Relaxed structures from a DFT study of interstitial Cu at the 90° Shockley partial in Si (Fd-3m)

They can include metastable forms and reference structures, such as a clean host or a free molecule. Learned potentials proposed many of the starting structures, and made any amorphous part.

The defect in the dipole's cell (CuSi576, charge +1), relaxed in r2SCAN:
577
Lattice="18.8602 -18.9094 0.0129 21.0645 18.9094 -0.0214 0 0 15.3992" pbc="T T T"
Si 19.643 -16.15 0.019
Si 21.831 -15.348 0.019
Si 15.076 -12.991 0.014
Si 21.739 -12.991 0.014
Si 17.298 -12.199 0.017
Si 23.924 -12.163 0.012
Si 10.554 -9.851 0.016
Si 17.264 -9.834 0.013
Si 23.898 -9.821 0.008
Si 19.49 -9.051 0.011
Si 19.519 -6.691 0.011
Si 26.124 -6.703 0
Si 8.259 -5.882 0.01
Si 15.072 -5.894 0.005
Si 21.747 -5.903 0.008
Si 28.337 -5.941 0.021
Si 28.367 -3.596 0.029
Si 15.168 -3.528 0.004
Si 21.85 -3.543 0.008
Si 3.681 -2.757 0.02
Si 17.441 -2.756 0.004
Si 24.086 -2.755 0
Si 17.737 -0.407 0.013
Si 1.085 0.397 0.031
Si 19.975 0.398 -0.005
Si 20.254 2.747 0.006
Si 34.023 2.712 0.019
Si 7.34 2.79 0.001
Si 13.743 2.894 0.016
Si 22.501 3.545 0.005
Si 29.275 3.508 0.046
Si 15.952 3.604 0.007
Si 36.234 3.555 0.005
Si 16.014 5.939 0.009
Si 22.613 5.903 0.004
Si 29.377 5.892 0.016
Si 18.225 6.709 0.003
Si 24.856 6.681 0.006
Si 31.634 6.659 -0.002
Si 24.89 9.048 0.003
Si 11.643 9.06 -0.01
Si 18.248 9.055 0.005
Si 13.848 9.822 0.024
Si 20.455 9.849 -0.001
Si 27.126 9.831 0.014
Si 20.423 12.204 -0.003
Si 27.103 12.207 0.001
Si 16.024 12.931 -0.009
Si 22.631 12.995 -0.005
Si 22.538 15.353 -0.006
Si 18.11 16.132 -0.009
Si 30.587 -2.893 0.141
Si 3.35 -0.398 0.082
Si 7.63 0.428 0.072
Cu 30.237 1.356 0.098
Si 13.828 12.155 0.055
Si 13.348 0.612 0.263
Si 31.181 -0.701 0.732
Si 11.135 0.616 1.254
Si 33.38 -0.612 1.689
Si 11.719 -3.423 1.806
Si 10.577 2.867 1.76
Si 16.329 -16.145 1.944
Si 18.529 -15.343 1.945
Si 18.426 -12.987 1.939
Si 25.024 -12.96 1.923
Si 13.91 -12.244 1.94
Si 20.633 -12.197 1.937
Si 13.898 -9.854 1.931
Si 20.598 -9.841 1.933
Si 27.186 -9.821 1.907
Si 16.137 -9.058 1.94
Si 29.405 -9.099 1.926
Si 9.432 -9.038 1.944
Si 22.806 -9.043 1.934
Si 29.4 -6.779 1.933
Si 16.168 -6.683 1.941
Si 22.833 -6.693 1.932
Si 9.436 -6.633 1.93
Si 18.415 -5.906 1.937
Si 25.049 -5.913 1.926
Si 11.688 -5.822 1.869
Si 25.135 -3.561 1.928
Si 4.834 -3.534 1.949
Si 18.517 -3.543 1.94
Si 33.756 -2.909 1.932
Si 20.768 -2.753 1.93
Si 14.056 -2.701 1.908
Si 21.043 -0.402 1.913
Si 27.613 -0.438 1.891
Si 23.315 0.389 1.864
Si 37.717 0.405 1.92
Si 23.605 2.739 1.92
Si 4.076 2.76 1.934
Si 16.964 2.755 1.936
Si 32.764 3.413 1.943
Si 19.189 3.546 1.933
Si 25.893 3.496 1.924
Si 6.227 3.607 1.905
Si 12.711 3.729 1.921
Si 32.734 5.822 1.927
Si 19.295 5.901 1.929
Si 25.982 5.872 1.921
Si 12.734 6.036 1.93
Si 14.949 6.737 1.934
Si 21.518 6.698 1.928
Si 8.342 6.766 1.862
Si 28.267 9.036 1.937
Si 14.954 9.065 1.945
Si 21.554 9.058 1.927
Si 17.153 9.844 1.93
Si 23.779 9.847 1.926
Si 17.12 12.186 1.93
Si 23.755 12.212 1.924
Si 19.311 12.987 1.923
Si 25.979 13.009 1.926
Si 19.215 15.337 1.917
Si 21.399 16.142 1.917
Si 21.087 18.501 1.928
Si 31.594 -6.018 2.019
Si 27.353 -2.794 1.961
Si 7.058 -2.706 1.956
Si 14.528 -0.373 2.009
Si 4.48 0.414 2.001
Si 16.746 0.401 1.96
Si 28.244 6.634 1.966
Si 31.577 -3.692 2.088
Si 6.793 -0.339 2.107
Si 30.416 2.694 2.076
Si 29.819 0.301 2.368
Si 11.233 -0.342 3.462
Si 34.269 0.342 3.702
Si 9.468 3.682 3.695
Si 26.089 -9.072 3.839
Si 12.777 -9.03 3.848
Si 12.792 -6.63 3.825
Si 24.071 -2.763 3.849
Si 10.659 -2.648 3.754
Si 24.288 -0.41 3.825
Si 36.578 -0.418 3.79
Si 1.106 0.405 3.849
Si 26.507 0.361 3.779
Si 33.999 2.707 3.842
Si 13.684 2.782 3.827
Si 22.515 3.542 3.847
Si 36.221 3.537 3.84
Si 22.625 5.905 3.847
Si 9.45 6.006 3.764
Si 24.871 6.687 3.845
Si 24.909 9.062 3.845
Si 20.414 12.194 3.849
Si 27.147 12.254 3.846
Si 22.621 12.985 3.846
Si 22.521 15.341 3.842
Si 18.112 16.144 3.84
Si 19.649 -16.146 3.87
Si 21.834 -15.342 3.871
Si 15.07 -13.007 3.861
Si 21.735 -12.992 3.863
Si 17.293 -12.211 3.863
Si 23.927 -12.195 3.857
Si 10.547 -9.867 3.865
Si 23.89 -9.853 3.855
Si 17.264 -9.847 3.86
Si 19.489 -9.06 3.858
Si 19.52 -6.701 3.857
Si 26.091 -6.745 3.85
Si 28.307 -6.046 3.855
Si 15.054 -5.869 3.864
Si 21.745 -5.907 3.856
Si 8.322 -5.802 3.864
Si 28.327 -3.738 3.866
Si 21.844 -3.552 3.852
Si 34.823 -3.617 3.887
Si 15.126 -3.492 3.869
Si 8.311 -3.387 3.854
Si 3.656 -2.766 3.865
Si 17.42 -2.743 3.866
Si 3.337 -0.406 3.871
Si 17.72 -0.394 3.921
Si 13.43 0.425 3.901
Si 19.992 0.396 3.871
Si 20.266 2.747 3.855
Si 26.96 2.689 3.878
Si 7.295 2.892 3.856
Si 15.9 3.553 3.857
Si 29.356 5.82 3.915
Si 15.991 5.905 3.858
Si 31.609 6.637 3.859
Si 18.207 6.687 3.853
Si 11.642 6.771 3.851
Si 18.237 9.036 3.851
Si 11.638 9.091 3.858
Si 13.856 9.813 3.877
Si 20.444 9.838 3.852
Si 27.148 9.862 3.855
Si 13.843 12.136 3.91
Si 16.021 12.95 3.863
Si 30.462 -2.88 4.025
Si 29.287 3.415 4.003
Si 7.704 0.602 4.123
Si 29.903 -0.64 4.584
Si 9.907 0.607 5.124
Si 27.679 -0.621 5.534
Si 10.444 2.851 5.628
Si 11.71 -3.433 5.739
Si 33.421 -0.437 5.725
Si 37.703 0.396 5.711
Si 8.357 6.746 5.714
Si 21.107 18.509 5.745
Si 16.305 -16.155 5.791
Si 18.512 -15.355 5.794
Si 18.416 -12.997 5.791
Si 25.023 -12.945 5.796
Si 13.943 -12.204 5.785
Si 20.624 -12.208 5.789
Si 20.587 -9.853 5.786
Si 13.916 -9.829 5.771
Si 27.194 -9.831 5.759
Si 22.795 -9.062 5.78
Si 29.399 -9.069 5.794
Si 9.429 -9.045 5.79
Si 16.152 -9.047 5.782
Si 16.18 -6.68 5.778
Si 22.814 -6.716 5.782
Si 29.396 -6.747 5.802
Si 9.434 -6.644 5.786
Si 31.601 -6.008 5.842
Si 18.425 -5.906 5.781
Si 25.025 -5.948 5.775
Si 11.681 -5.831 5.763
Si 4.819 -3.551 5.78
Si 25.083 -3.613 5.778
Si 18.529 -3.548 5.779
Si 27.292 -2.904 5.771
Si 20.779 -2.753 5.779
Si 33.706 -2.799 5.787
Si 7.028 -2.709 5.771
Si 14.017 -2.695 5.818
Si 21.058 -0.403 5.789
Si 4.319 0.408 5.822
Si 16.587 0.407 5.845
Si 23.295 0.402 5.77
Si 16.951 2.749 5.784
Si 4.08 2.772 5.783
Si 23.591 2.752 5.78
Si 19.185 3.539 5.776
Si 25.863 3.529 5.785
Si 32.859 3.511 5.79
Si 6.237 3.629 5.8
Si 12.657 3.583 5.754
Si 12.702 5.927 5.762
Si 19.293 5.897 5.776
Si 25.969 5.895 5.779
Si 32.786 5.884 5.778
Si 14.915 6.693 5.783
Si 21.52 6.689 5.773
Si 28.225 6.664 5.809
Si 14.937 9.032 5.798
Si 21.554 9.049 5.773
Si 28.258 9.051 5.785
Si 17.144 9.813 5.776
Si 23.779 9.835 5.772
Si 17.123 12.155 5.774
Si 23.751 12.199 5.768
Si 19.307 12.986 5.772
Si 25.972 12.994 5.77
Si 19.218 15.343 5.767
Si 21.406 16.146 5.767
Si 31.581 -3.686 5.896
Si 6.527 -0.374 5.883
Si 14.264 -0.334 5.947
Si 30.638 2.673 5.892
Si 31.242 0.371 6.192
Si 9.814 -0.373 7.309
Si 26.755 0.332 7.539
Si 10.408 -2.681 7.596
Si 24.438 -0.413 7.639
Si 34.521 0.369 7.612
Si 9.464 3.674 7.587
Si 9.441 5.997 7.641
Si 19.644 -16.15 7.719
Si 21.831 -15.348 7.719
Si 15.074 -12.995 7.715
Si 21.74 -12.991 7.714
Si 17.295 -12.201 7.717
Si 23.924 -12.162 7.712
Si 10.55 -9.862 7.716
Si 17.263 -9.836 7.712
Si 23.898 -9.821 7.708
Si 12.786 -9.051 7.697
Si 19.488 -9.052 7.711
Si 26.106 -9.041 7.685
Si 12.814 -6.665 7.675
Si 19.518 -6.692 7.711
Si 26.126 -6.702 7.7
Si 8.259 -5.882 7.71
Si 15.07 -5.896 7.705
Si 21.745 -5.904 7.707
Si 28.338 -5.937 7.722
Si 28.383 -3.592 7.73
Si 34.812 -3.638 7.686
Si 8.185 -3.509 7.698
Si 15.167 -3.53 7.704
Si 21.848 -3.545 7.708
Si 3.681 -2.757 7.72
Si 17.44 -2.757 7.704
Si 24.082 -2.756 7.7
Si 17.736 -0.407 7.712
Si 36.729 -0.413 7.666
Si 1.086 0.397 7.731
Si 19.974 0.397 7.694
Si 20.254 2.747 7.705
Si 27.017 2.692 7.666
Si 34.017 2.704 7.717
Si 7.339 2.79 7.701
Si 13.742 2.894 7.716
Si 29.324 3.434 7.741
Si 22.502 3.544 7.705
Si 15.951 3.604 7.706
Si 36.227 3.55 7.705
Si 29.362 5.831 7.718
Si 16.015 5.939 7.708
Si 22.614 5.903 7.703
Si 31.609 6.646 7.699
Si 11.645 6.737 7.682
Si 18.225 6.709 7.702
Si 24.858 6.68 7.705
Si 24.891 9.047 7.702
Si 11.643 9.059 7.69
Si 18.248 9.055 7.704
Si 13.849 9.82 7.723
Si 20.455 9.848 7.698
Si 27.126 9.829 7.712
Si 20.423 12.204 7.696
Si 27.103 12.205 7.7
Si 16.022 12.937 7.689
Si 22.631 12.995 7.695
Si 22.538 15.353 7.693
Si 18.107 16.132 7.69
Si 3.351 -0.398 7.781
Si 7.63 0.427 7.771
Si 13.829 12.152 7.755
Si 30.596 -2.86 7.852
Si 13.348 0.612 7.962
Si 31.142 -0.619 8.364
Si 11.135 0.616 8.954
Si 33.343 -0.612 9.37
Si 11.719 -3.423 9.505
Si 10.578 2.866 9.459
Si 16.329 -16.146 9.641
Si 18.529 -15.343 9.644
Si 18.426 -12.987 9.638
Si 25.024 -12.961 9.622
Si 13.899 -12.253 9.637
Si 20.632 -12.197 9.636
Si 13.894 -9.861 9.629
Si 20.598 -9.842 9.632
Si 27.186 -9.822 9.606
Si 16.134 -9.062 9.639
Si 29.404 -9.1 9.625
Si 9.431 -9.039 9.642
Si 22.806 -9.044 9.634
Si 29.399 -6.781 9.631
Si 16.166 -6.685 9.641
Si 22.832 -6.694 9.631
Si 9.436 -6.634 9.63
Si 18.413 -5.908 9.637
Si 25.047 -5.913 9.624
Si 11.687 -5.822 9.569
Si 25.135 -3.561 9.626
Si 4.835 -3.534 9.648
Si 18.516 -3.544 9.64
Si 33.751 -2.902 9.629
Si 20.766 -2.753 9.629
Si 14.057 -2.701 9.608
Si 21.04 -0.401 9.613
Si 27.596 -0.434 9.575
Si 23.31 0.39 9.563
Si 37.715 0.404 9.614
Si 23.611 2.739 9.616
Si 4.077 2.76 9.634
Si 16.964 2.755 9.636
Si 32.733 3.387 9.631
Si 19.19 3.546 9.632
Si 25.902 3.494 9.61
Si 6.227 3.607 9.605
Si 12.711 3.729 9.621
Si 32.723 5.802 9.619
Si 19.295 5.901 9.629
Si 25.984 5.87 9.619
Si 12.734 6.036 9.63
Si 14.949 6.736 9.634
Si 21.519 6.698 9.627
Si 8.342 6.765 9.561
Si 28.266 9.033 9.635
Si 14.954 9.063 9.644
Si 21.554 9.057 9.626
Si 17.153 9.844 9.628
Si 23.779 9.847 9.625
Si 17.12 12.186 9.626
Si 23.756 12.211 9.623
Si 19.311 12.986 9.622
Si 25.979 13.009 9.625
Si 19.215 15.337 9.614
Si 21.399 16.142 9.616
Si 21.086 18.501 9.627
Si 31.593 -6.021 9.717
Si 27.351 -2.792 9.654
Si 7.058 -2.706 9.656
Si 14.529 -0.373 9.709
Si 4.48 0.414 9.701
Si 16.746 0.401 9.661
Si 30.382 2.645 9.722
Si 28.245 6.634 9.652
Si 31.579 -3.699 9.778
Si 6.793 -0.339 9.807
Si 29.791 0.341 9.99
Si 11.233 -0.342 11.162
Si 34.266 0.337 11.377
Si 9.468 3.682 11.394
Si 26.088 -9.074 11.538
Si 12.778 -9.029 11.546
Si 26.089 -6.747 11.548
Si 12.793 -6.629 11.524
Si 24.07 -2.762 11.546
Si 10.659 -2.648 11.453
Si 24.286 -0.409 11.522
Si 36.577 -0.42 11.485
Si 1.105 0.405 11.547
Si 26.504 0.365 11.472
Si 33.995 2.703 11.525
Si 13.684 2.782 11.527
Si 22.516 3.541 11.542
Si 36.218 3.535 11.535
Si 22.625 5.905 11.547
Si 9.45 6.006 11.463
Si 24.872 6.687 11.541
Si 18.237 9.037 11.55
Si 24.909 9.062 11.544
Si 20.414 12.193 11.548
Si 27.146 12.255 11.545
Si 22.621 12.985 11.546
Si 22.521 15.341 11.541
Si 18.114 16.142 11.538
Si 19.649 -16.146 11.569
Si 21.834 -15.342 11.57
Si 15.069 -13.009 11.556
Si 21.735 -12.992 11.562
Si 17.292 -12.212 11.56
Si 23.927 -12.196 11.557
Si 10.548 -9.867 11.562
Si 23.889 -9.853 11.555
Si 17.264 -9.848 11.558
Si 19.489 -9.061 11.557
Si 19.52 -6.701 11.556
Si 28.304 -6.048 11.552
Si 15.055 -5.869 11.563
Si 21.744 -5.907 11.555
Si 8.322 -5.802 11.563
Si 28.324 -3.742 11.559
Si 21.844 -3.552 11.55
Si 34.825 -3.62 11.575
Si 15.127 -3.492 11.569
Si 8.311 -3.387 11.554
Si 3.656 -2.767 11.564
Si 17.42 -2.743 11.566
Si 3.336 -0.406 11.571
Si 17.721 -0.394 11.622
Si 13.43 0.425 11.601
Si 19.993 0.396 11.572
Si 20.267 2.747 11.554
Si 26.962 2.694 11.572
Si 7.295 2.892 11.556
Si 29.286 3.434 11.647
Si 15.9 3.553 11.556
Si 29.354 5.831 11.607
Si 15.992 5.905 11.558
Si 31.609 6.637 11.551
Si 18.207 6.687 11.552
Si 11.642 6.771 11.551
Si 11.638 9.09 11.557
Si 13.856 9.811 11.576
Si 20.445 9.838 11.551
Si 27.148 9.863 11.551
Si 13.843 12.133 11.606
Si 16.022 12.948 11.561
Si 30.461 -2.889 11.706
Si 7.704 0.602 11.823
Si 29.877 -0.641 12.173
Si 9.907 0.607 12.823
Si 27.689 -0.616 13.219
Si 10.445 2.85 13.327
Si 11.71 -3.433 13.438
Si 33.478 -0.455 13.426
Si 37.701 0.396 13.406
Si 8.357 6.746 13.413
Si 21.107 18.509 13.444
Si 16.304 -16.154 13.486
Si 18.512 -15.355 13.493
Si 18.415 -12.997 13.489
Si 25.023 -12.945 13.495
Si 13.949 -12.202 13.481
Si 20.624 -12.208 13.488
Si 20.588 -9.852 13.486
Si 13.918 -9.826 13.469
Si 27.194 -9.83 13.459
Si 22.796 -9.061 13.479
Si 29.399 -9.069 13.493
Si 9.431 -9.043 13.487
Si 16.153 -9.046 13.481
Si 16.181 -6.679 13.477
Si 22.815 -6.715 13.481
Si 29.396 -6.747 13.499
Si 9.434 -6.642 13.485
Si 31.603 -6.009 13.538
Si 18.426 -5.905 13.48
Si 25.026 -5.946 13.474
Si 11.682 -5.829 13.462
Si 4.819 -3.551 13.48
Si 25.084 -3.61 13.475
Si 18.53 -3.547 13.479
Si 27.294 -2.9 13.464
Si 20.78 -2.752 13.478
Si 33.716 -2.818 13.485
Si 7.028 -2.709 13.47
Si 14.017 -2.695 13.517
Si 21.061 -0.403 13.491
Si 4.319 0.408 13.522
Si 16.587 0.407 13.545
Si 23.301 0.402 13.471
Si 16.952 2.749 13.484
Si 30.648 2.709 13.511
Si 4.08 2.772 13.483
Si 23.587 2.752 13.479
Si 19.186 3.539 13.475
Si 25.856 3.534 13.473
Si 32.879 3.515 13.485
Si 6.237 3.629 13.5
Si 12.657 3.583 13.454
Si 12.702 5.927 13.461
Si 19.293 5.897 13.476
Si 25.966 5.899 13.479
Si 32.792 5.889 13.469
Si 14.915 6.693 13.484
Si 21.52 6.689 13.472
Si 28.221 6.675 13.496
Si 14.937 9.033 13.498
Si 21.554 9.049 13.473
Si 28.258 9.06 13.484
Si 17.144 9.813 13.476
Si 23.779 9.835 13.471
Si 17.123 12.154 13.472
Si 23.751 12.2 13.468
Si 19.307 12.985 13.471
Si 25.972 12.994 13.469
Si 19.219 15.343 13.466
Si 21.406 16.146 13.467
Si 31.582 -3.686 13.579
Si 6.527 -0.374 13.583
Si 14.264 -0.334 13.646
Si 31.286 0.335 13.721
Si 9.814 -0.373 15.009
Si 26.78 0.332 15.242
Si 10.408 -2.681 15.296
Si 24.45 -0.412 15.34
Si 34.531 0.38 15.323
Si 9.464 3.675 15.287
Si 9.441 5.997 15.34
Si 12.791 -9.046 15.397
Si 26.106 -9.042 15.384
Si 12.816 -6.662 15.374
Si 34.817 -3.644 15.389
Si 8.185 -3.509 15.398
Si 36.738 -0.411 15.368
Si 26.988 2.701 15.37
Si 11.645 6.738 15.382
